Relaxed structures from a DFT study of a free-standing (210) film of 7 cation layers cut from antipolar orthorhombic (Pbca) ZrO2; indexed on a 10.1 × 5.3 × 5.1 Å cell, bare

They can include metastable forms, forms that only their symmetry keeps from distorting, and reference structures, such as a clean host or a free molecule. Many lattices were held, and may come from another functional. Learned potentials proposed many of the starting structures, and made any amorphous part.

A film (56 O and 28 Zr atoms), relaxed in r2SCAN+rVV10:
84
Lattice="5.0853 0 0 0 14.5656 0 0 0 25.9" pbc="T T F"
O 4.063 2.324 7.007
O 3.593 9.607 7.007
Zr 3.658 0.452 7.779
Zr 3.998 7.735 7.779
Zr 3.888 4.128 7.916
O 0.041 5.777 7.893
O 2.656 5.818 7.889
Zr 3.768 11.411 7.916
O 2.53 13.059 7.892
O 5 13.102 7.891
O 1.844 1.169 8.09
O 0.728 8.451 8.089
O 0.095 3.699 9.429
O 2.477 10.982 9.429
O 4.418 0.946 9.505
O 2.612 3.604 9.478
Zr 1.363 5.505 9.521
O 3.24 8.229 9.505
O 5.045 10.887 9.478
Zr 1.208 12.788 9.522
Zr 1.303 1.907 9.849
Zr 1.269 9.19 9.848
O 0.683 7.216 10.427
O 1.889 14.499 10.427
O 3.259 5.748 10.682
O 4.399 13.031 10.683
Zr 3.89 3.815 11.287
Zr 3.768 11.097 11.287
Zr 3.798 0.26 11.445
Zr 3.86 7.542 11.445
O 2.567 2.108 11.585
O 0.698 4.773 11.612
O 0.005 9.39 11.585
O 1.875 12.056 11.612
O 0.015 1.991 11.676
O 2.557 9.274 11.676
O 3.236 4.416 13.115
O 2.535 7.139 13.086
O 4.424 11.698 13.115
O 0.038 14.422 13.087
O 5.084 7.07 13.154
O 2.574 14.352 13.154
Zr 1.306 1.612 13.363
Zr 1.267 8.895 13.363
Zr 1.286 5.372 13.464
Zr 1.286 12.654 13.464
O 0.672 3.435 14.014
O 1.902 10.717 14.014
O 3.219 1.917 14.342
O 4.44 9.199 14.342
Zr 3.789 7.218 14.863
Zr 3.869 14.5 14.863
Zr 3.861 3.753 15.02
Zr 3.797 11.036 15.02
O 0.012 5.571 15.216
O 2.56 12.854 15.216
O 0.632 1.015 15.29
O 2.562 5.458 15.348
O 1.941 8.298 15.29
O 0.011 12.741 15.348
O 3.123 0.492 16.709
O 2.571 3.297 16.696
O 4.536 7.776 16.709
O 0.002 10.58 16.696
O 0.005 3.368 16.788
O 2.569 10.651 16.789
Zr 1.298 5.09 17.116
Zr 1.276 12.373 17.116
Zr 1.242 1.633 17.21
Zr 1.333 8.916 17.211
O 2.002 6.96 17.663
O 0.572 14.243 17.663
Zr 3.72 3.432 18.437
O 4.602 5.421 18.369
Zr 3.939 10.715 18.438
O 3.057 12.703 18.37
Zr 3.807 0.076 18.496
Zr 3.853 7.359 18.496
O 5.001 1.819 18.817
O 2.66 9.102 18.818
O 2.548 1.616 18.893
O 2.076 4.477 18.863
O 0.027 8.899 18.893
O 0.498 11.759 18.864

A film (56 O and 28 Zr atoms), relaxed in r2SCAN+rVV10:
84
Lattice="5.0853 0 0 0 14.5656 0 0 0 26.1" pbc="T T F"
O 3.893 2.484 7.039
O 3.345 9.122 7.02
O 0.277 12.244 7.834
Zr 3.353 0.642 7.908
O 0.063 5.751 7.991
Zr 3.95 7.542 8.019
Zr 3.841 4.139 8.071
O 2.623 5.828 8.095
Zr 4.189 10.695 8.104
O 1.595 1.365 8.165
O 2.781 13.303 8.158
O 0.389 8.983 8.316
O 2.642 10.884 9.509
Zr 1.37 12.676 9.525
O 4.304 1.013 9.607
O 0.021 3.728 9.619
O 2.552 3.59 9.656
Zr 1.318 5.456 9.732
O 3.101 8.149 9.706
O 0.107 10.881 9.946
Zr 1.2 1.915 10.054
Zr 1.3 9.199 10.139
O 0.525 7.228 10.387
O 1.847 14.535 10.488
O 4.445 13.061 10.814
O 3.164 5.736 10.888
Zr 3.748 0.22 11.531
Zr 3.815 3.802 11.465
Zr 3.804 11.144 11.486
Zr 3.831 7.541 11.643
O 1.953 12.089 11.747
O 5.026 1.983 11.834
O 2.492 2.124 11.772
O 0.639 4.811 11.781
O 0.014 9.303 11.84
O 2.579 9.281 11.9
O 0.018 14.42 13.242
O 3.194 4.412 13.302
O 2.508 7.139 13.278
O 5.065 7.053 13.336
O 4.472 11.693 13.303
O 2.556 14.367 13.294
Zr 1.273 1.602 13.518
Zr 1.258 8.899 13.586
Zr 1.296 12.668 13.611
Zr 1.258 5.362 13.655
O 0.63 3.431 14.169
O 1.917 10.73 14.18
O 3.181 1.918 14.525
O 4.435 9.195 14.556
Zr 3.858 14.513 15.011
Zr 3.777 7.21 15.055
Zr 3.837 3.745 15.199
Zr 3.803 11.051 15.206
O 5.08 5.565 15.401
O 2.561 12.864 15.364
O 0.609 1.02 15.46
O 2.542 5.457 15.534
O 1.934 8.292 15.495
O 0.014 12.751 15.525
O 3.114 0.486 16.877
O 2.555 3.298 16.877
O 4.531 7.765 16.899
O 5.084 10.584 16.878
O 5.076 3.369 16.965
O 2.565 10.657 16.964
Zr 1.283 5.091 17.308
Zr 1.27 12.378 17.289
Zr 1.23 1.631 17.379
Zr 1.324 8.92 17.407
O 0.569 14.244 17.842
O 1.992 6.961 17.862
O 3.052 12.704 18.544
Zr 3.708 3.426 18.615
O 4.59 5.418 18.557
Zr 3.932 10.723 18.616
Zr 3.797 0.077 18.663
Zr 3.844 7.358 18.685
O 4.992 1.818 18.99
O 2.064 4.473 19.047
O 2.653 9.11 19.002
O 0.495 11.763 19.037
O 2.538 1.616 19.063
O 0.017 8.902 19.08

A film (56 O and 28 Zr atoms), relaxed in r2SCAN+rVV10:
84
Lattice="5.0853 0 0 0 14.5656 0 0 0 26" pbc="T T F"
O 3.665 9.789 6.99
O 4.106 2.254 7.101
Zr 3.044 7.975 7.729
Zr 3.667 0.431 7.907
O 0.303 5.329 7.864
Zr 3.925 4.055 7.989
O 2.792 5.903 8.01
O 1.237 8.543 8.037
Zr 3.792 11.478 8.039
O 2.53 13.089 8.016
O 5.021 13.136 8.017
O 1.854 1.175 8.225
O 2.487 11.008 9.548
O 4.415 0.914 9.644
O 0.017 3.604 9.625
O 2.568 3.603 9.583
Zr 1.327 5.408 9.619
O 3.332 8.35 9.604
O 5.061 10.87 9.591
Zr 1.221 12.787 9.663
Zr 1.285 1.89 9.972
Zr 1.261 9.197 9.995
O 0.684 7.228 10.413
O 1.885 14.484 10.569
O 3.253 5.743 10.773
O 4.398 13.011 10.801
Zr 3.856 3.794 11.394
Zr 3.762 11.087 11.401
Zr 3.86 7.521 11.514
Zr 3.793 0.249 11.574
O 2.552 2.1 11.706
O 0.687 4.79 11.708
O 5.065 9.375 11.715
O 1.87 12.043 11.738
O 5.08 1.975 11.828
O 2.522 9.261 11.763
O 3.226 4.421 13.234
O 2.53 7.14 13.181
O 5.076 7.063 13.233
O 4.417 11.683 13.234
O 0.028 14.4 13.214
O 2.562 14.343 13.281
Zr 1.291 1.601 13.489
Zr 1.253 8.884 13.48
Zr 1.28 5.366 13.569
Zr 1.277 12.644 13.59
O 0.667 3.434 14.127
O 1.898 10.703 14.127
O 3.212 1.91 14.461
O 4.434 9.187 14.462
Zr 3.78 7.209 14.959
Zr 3.857 14.491 14.986
Zr 3.85 3.75 15.13
Zr 3.788 11.026 15.137
O 0.005 5.573 15.316
O 2.551 12.841 15.337
O 0.62 1.009 15.412
O 1.928 8.282 15.399
O 2.552 5.457 15.464
O 0.001 12.731 15.469
O 3.109 0.484 16.829
O 2.56 3.291 16.808
O 4.517 7.765 16.817
O 5.076 10.571 16.813
O 5.079 3.365 16.901
O 2.556 10.64 16.904
Zr 1.287 5.084 17.227
Zr 1.265 12.365 17.24
Zr 1.23 1.629 17.33
Zr 1.319 8.905 17.322
O 1.983 6.953 17.781
O 0.559 14.236 17.783
Zr 3.708 3.428 18.549
O 4.589 5.413 18.481
O 3.045 12.695 18.486
Zr 3.794 0.069 18.616
Zr 3.839 7.35 18.605
Zr 3.926 10.702 18.552
O 4.987 1.815 18.932
O 2.645 9.093 18.931
O 2.535 1.61 19.01
O 2.062 4.469 18.974
O 0.013 8.89 19.003
O 0.484 11.75 18.982
